Relaxed surfaces of Ga2Pt2O7 (C2/m)

Miller indices refer to the conventional cell with roughly a = 12.0 Å, b = 3.1 Å, c = 15.8 Å, beta = 91.4°. A slab's termination, or an adsorbate's site, needn't be the most stable one. Unless it was free, the lattice is the bulk crystal's, which may come from another functional.

A (100) slab (8 Ga, 28 O and 8 Pt atoms), relaxed in r2SCAN with the first 18 atoms held:
44
Lattice="3.0931 0 0 0 15.935 0 0 0 26.7657" pbc="T T F"
Pt 1.547 12.075 10.937
O 1.547 4.833 10.956
Ga 1.547 1.215 11.186
O 0 7.514 11.297
O 0 15.812 11.489
O 1.547 10.175 11.659
O 0 12.703 12.071
Ga 0 14.435 12.754
O 1.547 1.757 13.051
O 1.547 14.618 13.715
Ga 0 1.939 14.012
O 0 3.671 14.694
O 1.547 6.199 15.107
O 0 0.563 15.277
O 0 8.861 15.469
Ga 1.547 15.16 15.579
Pt 1.547 4.3 15.828
O 1.547 11.542 15.81
O 0 1.431 7.094
Ga 1.547 1.69 7.893
O 1.547 3.382 8.795
O 0 5.949 9.172
O 1.547 0.276 9.313
O 1.547 8.638 9.531
Ga 0 15.019 9.717
Pt 0 4.044 9.892
O 0 11.324 9.874
O 1.547 13.854 9.979
Pt 1.547 6.723 10.234
Pt 0 9.406 10.59
O 0 2.245 10.755
O 0 14.13 16.01
Pt 0 6.968 16.176
Pt 1.547 9.652 16.532
O 1.547 2.521 16.787
O 0 5.051 16.892
Pt 0 12.33 16.874
Ga 0 1.356 17.049
O 1.547 7.737 17.234
O 1.547 0.164 17.453
O 0 10.425 17.594
O 1.547 12.992 17.971
Ga 1.547 14.685 18.873
O 0 14.944 19.672
